Relaxed structures: amorphous Sn61Zn27Hf12 oxide

A learned potential made each cell by melting and quenching, and DFT then relaxed it at 0 K.

A cell of the glass, with its volume free (Hf4O62Sn22Zn10), relaxed in r2SCAN+rVV10:
98
Lattice="10.7394 0 0 0 10.7394 0 0 0 10.7394" pbc="T T T"
O 4.075 1.369 0.131
Sn 7.099 5.6 0.081
O 7.226 0.643 0.21
Zn 7.944 2.462 0.398
Sn 4.804 3.284 0.449
O 10.575 5.138 0.514
O 5.951 7.344 0.529
O 9.734 1.375 0.909
Sn 10.203 7.084 0.976
Sn 5.548 0.077 1.153
Zn 1.533 9.399 1.272
O 3.067 3.441 1.439
O 5.373 5.046 1.43
O 8.253 6.846 1.393
Sn 8.964 10.335 1.437
Zn 2.511 1.643 1.478
O 8.169 4.092 1.546
Sn 4.203 6.821 1.583
O 10.388 8.93 1.707
O 3.189 8.547 1.804
O 5.839 2.184 1.992
O 7.149 9.596 2.011
O 1.774 0.274 2.394
Sn 9.895 4.438 2.543
O 0.663 3.198 2.605
Zn 6.609 4.251 2.768
O 2.855 5.946 2.849
O 10.702 6.305 2.811
O 4.62 0.047 2.951
Sn 7.19 7.758 2.951
O 5.166 7.768 3.196
O 9.657 0.376 3.257
Sn 2.394 3.991 3.261
O 1.473 8.784 3.641
O 7.068 5.924 3.727
Hf 3.597 9.135 3.729
Sn 5.43 1.716 4.031
Sn 0.829 0.019 4.142
O 3.58 2.618 4.135
O 8.584 8.566 4.088
Sn 1.368 6.799 4.3
O 6.487 3.364 4.435
O 9.218 4.321 4.453
O 6.752 0.341 4.665
O 1.507 4.777 4.848
Sn 8.677 0.069 4.958
O 1.099 1.848 5.141
O 2.712 10.526 5.1
O 2.972 7.677 5.267
Zn 10.645 3.422 5.495
Sn 7.445 4.892 5.45
O 4.906 9.056 5.626
O 10.441 9.93 5.605
O 9.027 1.845 5.775
O 0.173 6.93 5.805
Zn 4.715 7.068 5.88
Sn 9.361 8.067 5.93
O 4.839 1.178 5.954
Hf 2.921 1.849 6.083
O 5.501 5.434 6.194
O 8.049 6.56 6.37
O 7.941 9.579 6.389
Hf 6.104 10.389 6.691
Hf 3.077 9.42 6.82
O 3.597 3.463 7.098
O 7.17 3.752 7.241
O 10.034 3.762 7.382
O 2.479 0.616 7.618
Sn 8.584 2.278 7.635
Sn 5.366 4.416 7.928
O 3.811 7.509 7.881
O 7.103 0.959 7.996
O 9.601 8.096 7.951
O 1.572 8.75 8.015
O 4.558 10.032 8.011
Zn 7.874 7.096 8.235
O 10.02 0.559 8.385
O 1.27 5.385 8.509
O 6.721 8.724 8.499
Zn 2.437 3.746 8.599
O 6.094 6.082 8.977
Sn 2.114 7.055 8.987
Sn 10.634 9.393 8.979
Sn 10.276 4.569 9.261
Zn 7.598 10.306 9.285
Zn 3.394 0.228 9.393
O 4.103 4.139 9.498
Sn 5.135 7.987 9.452
O 9.128 2.834 9.57
O 8.71 5.865 9.568
O 1.081 3.08 9.732
Sn 0.031 1.472 9.988
O 6.563 3.652 10.217
O 1.285 10.587 10.226
O 0.691 7.799 10.26
O 9.073 9.52 10.283
O 3.52 6.883 10.381
O 4.643 9.652 10.531

A cell of the glass, with its volume free (Hf5O64Sn22Zn10), relaxed in r2SCAN+rVV10:
101
Lattice="10.7761 0 0 0 10.7761 0 0 0 10.7761" pbc="T T T"
Zn 9.146 4.355 0.039
Sn 4.57 2.049 0.092
Sn 2.599 9.71 0.121
O 9.125 7.514 0.241
O 8.492 10.621 0.654
O 6.429 8.63 0.807
O 6.331 1.561 1.033
O 4.449 6.196 1.093
Zn 10.281 10.638 1.16
Sn 6.199 5.031 1.327
O 0.549 6.599 1.308
O 1.085 3.822 1.523
O 8.352 4.994 1.644
O 3.327 2.089 1.672
O 1.564 10.557 1.7
O 3.422 8.863 1.798
Sn 1.253 1.847 1.928
Zn 5.077 7.927 2.043
Sn 9.478 6.632 2.088
Zn 7.449 9.693 2.056
O 10.144 1.329 2.522
Zn 6.794 2.201 2.799
O 5.518 3.684 2.751
O 6.158 6.331 2.963
O 8.616 8.113 3.026
Sn 1.478 4.919 3.186
Sn 2.718 9.961 3.344
O 4.449 0.276 3.391
O 7.344 0.313 3.437
O 2.743 6.441 3.52
O 10.391 5.641 3.611
O 6.125 8.882 3.576
O 2.05 1.222 3.769
Hf 4.002 2.236 3.843
O 3.129 3.993 3.806
Zn 4.599 5.313 3.821
O 8.248 2.962 3.921
O 1.372 8.695 4.155
Sn 8.925 1.098 4.315
O 0.572 3.454 4.399
Sn 7.251 7.444 4.407
O 10.464 0.063 4.873
O 5.671 1.783 4.895
Hf 9.464 4.262 4.857
O 3.838 9.2 4.903
Hf 5.696 10.381 4.923
O 8.133 5.81 5.099
Sn 2.893 7.422 5.25
O 4.717 6.403 5.44
Hf 1.023 1.614 5.574
O 9.11 8.33 5.798
Sn 0.221 9.08 5.791
O 3.034 2.088 5.869
O 9.766 2.332 5.92
O 7.59 0.3 6.047
O 6.509 8.487 6.149
O 1.07 7.154 6.173
O 1.64 10.513 6.246
Zn 6.514 2.158 6.556
O 2.29 4.631 6.774
O 10.052 4.856 6.835
Zn 8.674 6.434 7.043
O 4.906 10.65 6.993
O 3.409 7.884 7.219
Sn 8.247 9.557 7.239
Zn 3.115 9.825 7.161
Sn 5.298 7.1 7.271
O 5.179 3.374 7.408
O 7.746 3.324 7.464
Sn 3.257 3.108 7.559
O 6.861 5.851 7.567
O 10.24 9.923 7.609
O 0.859 2.075 7.702
Sn 0.979 5.725 7.678
Sn 9.652 2.984 7.903
O 8.251 7.887 8.335
O 10.618 7.024 8.544
O 4.575 5.64 8.573
Hf 6.383 4.311 8.79
Sn 0.454 0.385 8.945
Sn 5.367 10.345 8.89
O 9.349 1.286 8.982
O 5.451 8.284 9.011
O 7.365 10.219 9.012
O 2.332 10.423 8.954
O 5.869 1.54 9.228
O 10.38 4.118 9.409
O 3.069 2.627 9.483
O 1.876 5.304 9.574
O 7.766 3.261 10.092
Sn 3.564 6.17 10.146
Sn 7.311 7.828 10.054
Zn 1.331 3.465 10.228
O 2.401 7.825 10.165
Sn 7.689 1.236 10.267
O 6.886 5.859 10.301
Sn 0.307 7.535 10.343
O 0.368 9.556 10.45
O 5.185 3.968 10.61
O 4.333 10.715 10.587
O 0.725 1.552 10.69

A cell of the glass, with its volume free (Hf4O64Sn23Zn10), relaxed in r2SCAN+rVV10:
101
Lattice="10.8066 0 0 0 10.8066 0 0 0 10.8066" pbc="T T T"
O 10.608 3.886 0.031
Sn 4.858 0.303 0.057
Sn 6.824 2.555 0.094
O 5.863 4.375 0.099
O 6.901 7.601 0.3
Hf 7.773 9.566 0.511
O 2.571 3.905 0.666
Zn 1.547 10.356 0.655
O 1.007 6.423 0.867
O 1.132 1.367 1.01
O 9.355 8.281 1.129
O 5.108 2.064 1.236
Zn 8.306 6.582 1.156
Sn 5.14 7.58 1.311
O 3.377 10.8 1.304
Sn 4.367 4.003 1.373
O 5.712 9.635 1.404
O 8.017 2.656 1.707
Sn 0.029 4.877 1.785
O 3.903 5.932 1.849
O 0.979 9.007 2.021
O 3.632 8.435 2.319
O 8.313 10.399 2.345
O 8.994 5.368 2.413
Sn 1.983 7.295 2.44
O 6.246 6.754 2.826
Zn 1.412 1.673 2.967
O 0.752 3.54 3.045
Zn 7.553 4.234 2.982
Sn 10.056 9.395 2.966
Sn 8.757 1.426 3.096
O 5.622 3.939 3.084
Hf 4.256 10.257 3.147
O 10.553 0.617 3.237
O 0.557 6.128 3.392
Zn 4.616 5.701 3.75
O 3.144 1.141 3.777
O 8.809 8.077 3.883
O 3.329 4.114 3.997
O 5.654 0.981 4.07
O 5.972 9.355 4.128
O 8.69 3.15 4.217
O 2.817 6.68 4.175
Sn 4.569 2.626 4.406
Sn 6.936 7.667 4.474
Zn 9.713 6.514 4.645
O 0.475 9.1 4.555
Sn 1.491 4.635 4.709
O 3.386 9.401 4.881
O 8.303 0.75 4.99
O 7.757 6.001 5.247
O 1.321 2.829 5.541
O 5.221 6.618 5.469
Sn 6.605 10.708 5.54
O 6.174 3.476 5.776
O 10.68 5.278 5.763
Sn 3.307 7.583 5.84
Zn 3.192 0.248 5.923
Hf 8.272 2.697 6.1
O 3.923 2.08 6.282
O 7.223 8.855 6.416
Sn 0.351 9.501 6.427
O 2.426 5.613 6.455
O 10.007 7.656 6.514
Sn 6.469 5.391 6.685
O 1.482 0.312 6.818
O 5.065 10.483 6.839
O 7.006 1.389 7.118
O 9.741 1.883 7.183
O 1.738 8.174 7.154
Sn 0.992 2.284 7.348
O 8.073 4.275 7.464
Sn 0.577 6.211 7.457
Sn 5.324 2.456 7.606
O 4.244 7.798 7.611
O 9.674 9.939 7.725
Sn 8.638 8.096 7.924
O 5.118 4.504 7.989
O 6.884 6.869 8.078
Sn 5.73 9.039 8.059
O 0.145 4.256 8.158
Zn 3.163 4.779 8.192
O 2.483 2.976 8.637
Sn 9.379 0.784 8.933
O 2.038 6.2 8.949
O 10.011 6.939 8.982
O 7.429 9.276 9.097
O 0.451 1.474 9.163
Sn 9.291 4.336 9.218
Hf 2.952 7.941 9.256
O 5.18 1.935 9.481
O 4.391 9.713 9.464
O 8.384 2.508 9.558
Zn 6.322 6.007 9.837
O 1.519 8.969 10.117
O 4.443 7.077 10.275
Sn 1.434 2.713 10.432
O 8.157 5.355 10.371
O 9.409 10.445 10.485
O 6.887 0.532 10.729
Zn -0.001 7.845 10.67

A cell of the glass, with its volume free (Hf4O64Sn23Zn10), relaxed in r2SCAN+rVV10:
101
Lattice="10.741 0 0 0 10.741 0 0 0 10.741" pbc="T T T"
O 9.037 5.406 0.049
Sn 3.341 7.142 0.075
Zn 8.814 2.277 0.245
O 5.44 7.37 0.329
O 8.335 0.448 0.443
O 5.315 1.967 0.459
O 10.52 9.001 0.576
O 2.979 9.117 0.583
O 8.104 7.829 0.736
Zn 0.84 2.741 0.812
Sn 4.084 3.735 0.76
Sn 10.08 6.982 0.898
Sn 4.592 0.087 0.984
O 1.33 6.757 0.978
Sn 1.334 10.222 1.262
O 3.512 5.591 1.439
O 2.482 2.935 1.672
O 6.241 10.029 1.726
O 0.223 4.312 1.842
O 0.226 1.108 1.934
O 7.96 2.869 1.96
O 6.839 5.819 1.985
Sn 6.428 7.983 2.135
O 3.181 0.475 2.32
Zn 7.574 0.802 2.256
O 4.82 3.279 2.576
Sn 1.695 5.445 2.556
Zn 9.549 3.681 2.838
O 10.067 6.634 2.836
O 0.82 9.525 3.048
Sn 6.525 4.102 3.109
O 4.812 8.04 3.223
Sn 3.135 2.352 3.457
O 8.734 10.713 3.613
Sn 10.644 0.525 3.853
O 7.629 8.171 3.856
O 2.566 4.248 3.952
O 2.164 6.832 3.956
O 8.325 4.671 4.116
O 6.689 2.472 4.317
O 9.842 2.419 4.433
Sn 8.841 6.636 4.396
O 5.549 5.149 4.573
O 5.901 10.635 4.582
O 1.525 1.613 4.657
Sn 1.359 8.475 4.69
Zn 3.621 5.679 4.812
Sn 4.857 8.908 5.018
O 2.999 9.574 5.001
O 3.972 2 5.192
O 0.238 4.796 5.245
Sn 7.707 9.966 5.183
O 10.369 7.403 5.427
O 0.314 10.048 5.434
Sn 8.208 3.049 5.519
Sn 0.511 2.959 5.947
O 4.532 7.114 5.93
Zn 2.752 0.455 6.105
O 7.77 1.125 6.13
Hf 5.624 1.654 6.189
O 7.879 6.459 6.187
Sn 6.1 5.578 6.463
O 6.351 8.907 6.487
O 6.674 3.597 6.705
O 2.566 5.36 6.656
Sn 0.687 6.12 6.679
O 8.852 9.407 6.67
O 4.543 0.035 6.902
O 1.51 7.999 6.889
O 10.472 1.354 7.009
O 9.42 3.656 7.013
Hf 10.704 9.528 7.422
O 1.767 2.92 7.561
Zn 3.444 7.139 7.592
Zn 8.172 7.736 7.742
O 1.752 10.666 7.811
Zn 8.579 1.158 7.94
O 4.615 2.683 7.88
O 4.919 5.488 8.002
Sn 3.276 4.285 8.234
O 6.617 0.894 8.32
Hf 5.601 9.729 8.304
O 0.046 5.586 8.434
O 7.598 5.913 8.696
Sn 0.808 1.526 8.773
O 9.868 8.251 8.771
O 4.048 8.478 8.814
Sn 9.199 4.535 8.864
O 9.929 0.085 9
O 7.252 8.946 9.127
O 2.748 6.128 9.248
Zn 2.869 10.011 9.248
O 7.956 2.948 9.331
Sn 5.962 2.501 9.351
O 4.597 0.029 9.777
O 10.488 2.863 9.921
O 2.938 3.366 9.933
Hf 8.842 9.537 10.217
O 1.709 0.623 10.37
O 5.74 4.361 10.422
Sn 6.961 6.011 10.629

A cell of the glass, with its volume free (Hf5O64Sn22Zn10), relaxed in r2SCAN+rVV10:
101
Lattice="10.7376 0 0 0 10.7376 0 0 0 10.7376" pbc="T T T"
Sn 3.309 1.364 0.139
Zn 10.727 2.29 0.213
O 4.838 2.998 0.271
O 4.615 8.314 0.432
O 10.279 0.423 0.583
O 5.038 0.238 0.677
Sn 1.319 5.49 0.701
Zn 5.917 6.873 0.777
Zn 0.791 9.532 0.764
O 2.457 10.371 0.868
Sn 9.134 6.761 1.065
Sn 6.629 2.001 1.213
O 0.207 3.875 1.374
O 2.921 5.354 1.774
O 8.343 9.88 1.767
O 2.974 2.381 1.87
O 7.461 7.44 1.93
Sn 3.981 9.499 1.94
O 8.646 2.177 1.995
O 0.234 6.833 2.014
Sn 4.256 3.958 2.174
O 5.392 5.821 2.447
O 8.652 5.235 2.515
Sn 9.719 0.408 2.626
O 0.256 9.554 2.704
O 6.339 0.681 2.832
O 6.008 3.11 2.82
O 2.871 7.968 2.762
Sn 9.732 3.601 2.986
O 5.39 8.645 3.224
Zn 2.319 1.296 3.304
O 0.197 1.813 3.391
Sn 7.139 9.598 3.362
O 3.538 10.627 3.482
Hf 7.158 6.215 3.626
Sn 1.026 7.992 3.693
Sn 3.964 6.61 3.905
O 3.882 4.474 4.145
O 8.482 0.306 4.191
O 7.932 8.021 4.309
O 2.002 6.297 4.421
Hf 6.817 1.729 4.525
O 8.188 3.227 4.542
O 10.58 4.115 4.824
Zn 4.445 9.783 4.92
O 2.43 2.156 4.973
O 5.67 6.215 4.972
O 10.458 7.056 5.071
Zn 0.582 2.179 5.304
O 1.418 9.103 5.329
O 6.328 10.414 5.257
O 8.163 5.785 5.502
O 3.891 7.913 5.635
O 5.239 2.206 5.782
Sn 3.628 3.44 5.804
Sn 0.891 5.673 5.942
Sn 8.846 7.63 6.074
Sn 8.868 4.088 6.225
O 9.339 9.567 6.329
O 3.581 10.542 6.536
O 7.824 1.575 6.682
O 2.151 4.403 6.71
Zn 5.371 7.044 6.717
Hf 2.525 8.906 6.888
Sn 7.572 10.268 6.879
O 0.341 1.743 7.115
O 7.071 8.094 7.107
O 10.479 4.653 7.356
Zn 10.588 10.662 7.492
Sn 4.588 1.156 7.559
O 1.731 6.9 7.553
O 3.23 2.595 7.71
O 4.724 5.285 7.764
O 7.806 4.093 7.915
O 9.445 7.191 7.977
O 6.018 10.53 8.09
Hf 1.259 3.185 8.28
O 1.008 9.34 8.308
O 4.162 8.12 8.384
O 5.869 2.388 8.529
O 8.88 0.097 8.608
Hf 7.98 2.097 8.748
Zn 7.667 7.437 8.878
Sn 3.343 6.31 9.027
Sn 0.344 7.557 9.044
O 3.73 0.257 9.194
O 9.851 2.904 9.295
Sn 5.671 4.177 9.365
Zn 8.936 4.703 9.537
O 2.071 4.747 9.566
Sn 5.126 9.569 9.699
O 1.681 2.076 9.936
O 7.06 8.923 9.988
O 4.842 5.723 10.312
O 10.36 5.899 10.292
O 7.756 6.194 10.325
O 1.932 7.261 10.307
O 7.326 3.508 10.385
O 7.466 1.004 10.451
Sn 8.619 10.103 10.514
O 9.963 8.509 10.599

A cell of the glass, with its volume free (Hf4O64Sn23Zn10), relaxed in r2SCAN+rVV10:
101
Lattice="10.8377 0 0 0 10.8377 0 0 0 10.8377" pbc="T T T"
Hf 9.257 7.831 0.03
O 1.524 3.231 0.098
Sn 4.497 5.663 0.099
O 2.291 0.811 0.185
O 9.41 2.667 0.248
O 0.294 8.715 0.216
Zn 2.012 7.771 0.338
Sn 3.931 10.473 0.44
Sn 5.548 2.655 0.721
Sn 0.644 10.456 1.239
O 7.932 8.831 1.336
O 9.471 0.409 1.396
O 4.078 3.998 1.363
O 4.691 7.189 1.365
Sn 2.499 2.505 1.658
O 8.105 4.227 1.713
O 2.526 9.588 1.727
O 9.671 7.087 1.836
O 4.244 1.364 1.949
O 5.235 9.931 1.913
O 1.784 6.696 2.045
Sn 8.701 2.25 2.211
Sn 6.282 8.219 2.166
O 6.646 2.155 2.285
O 1.238 1.095 2.557
Zn 8.56 5.779 2.748
Zn 8.817 9.859 2.838
Zn 3.407 6.957 2.888
O 6.794 6.489 2.964
O 10.727 9.391 3
Hf 0.267 7.297 3.211
O 1.979 3.388 3.348
Hf 5.934 0.513 3.402
O 8.019 0.716 3.597
O 9.986 2.723 3.623
Zn 2.974 9.865 3.575
O 10.27 5.539 3.758
O 6.745 9.385 3.809
O 2.078 8.204 4.245
O 4.565 7.169 4.429
Sn 1.001 1.863 4.499
Zn 3.35 4.002 4.498
O 7.666 4.452 4.56
O 4.541 10.265 4.746
O 5.159 4.28 4.758
Sn 6.243 5.957 4.839
Sn 9.62 4.188 5.021
O 2.097 0.004 5.103
O 5.688 1.587 5.109
O 10.428 7.8 5.171
O 10.486 0.487 5.278
Zn 8.624 0.861 5.507
O 2.47 5.417 5.542
O 2.854 2.428 5.622
Sn 0.552 9.564 5.608
O 7.171 7.435 5.685
Sn 2.974 7.268 5.823
Hf 6.081 9.062 5.793
O 0.344 3.229 5.872
Sn 6.48 3.262 5.97
O 7.713 10.134 6.205
Sn 3.758 0.783 6.272
O 8.418 2.667 6.274
O 9.528 5.355 6.658
Zn 1.732 4.16 6.855
O 6.293 5.184 6.927
O 4.43 8.089 6.881
O 1.59 8.226 6.875
Sn 10.567 7.061 7.117
O 10.292 9.267 7.322
O 5.138 10.529 7.4
O 5.564 2.431 7.605
Zn 9.442 3.581 7.738
O 2.568 0.73 7.933
O 1.072 5.833 7.956
O 6.702 8.39 8.034
Sn 8.457 9.459 7.969
O 8.063 0.672 8.377
Sn 7.179 6.236 8.458
O 9.021 7.348 8.476
O 2.636 3.647 8.561
O 0.142 3.199 8.757
Zn 4.478 3.471 8.778
Sn 4.767 8.617 8.793
Sn 6.055 0.884 8.868
O 8.07 4.373 8.861
Sn 1.551 1.766 9.283
O 5.256 6.69 9.318
Sn 1.191 4.819 9.689
O 0.088 0.518 9.941
O 8.754 9.612 9.942
O 4.518 1.706 10.042
O 5.567 10.063 10.004
O 3.247 8.929 10.052
Sn 8.98 0.82 10.247
O 5.694 4.218 10.197
O 2.65 6.052 10.345
O 10.395 5.707 10.482
O 7.726 6.403 10.544
O 7.044 1.571 10.551
Sn 8.754 4.568 10.707
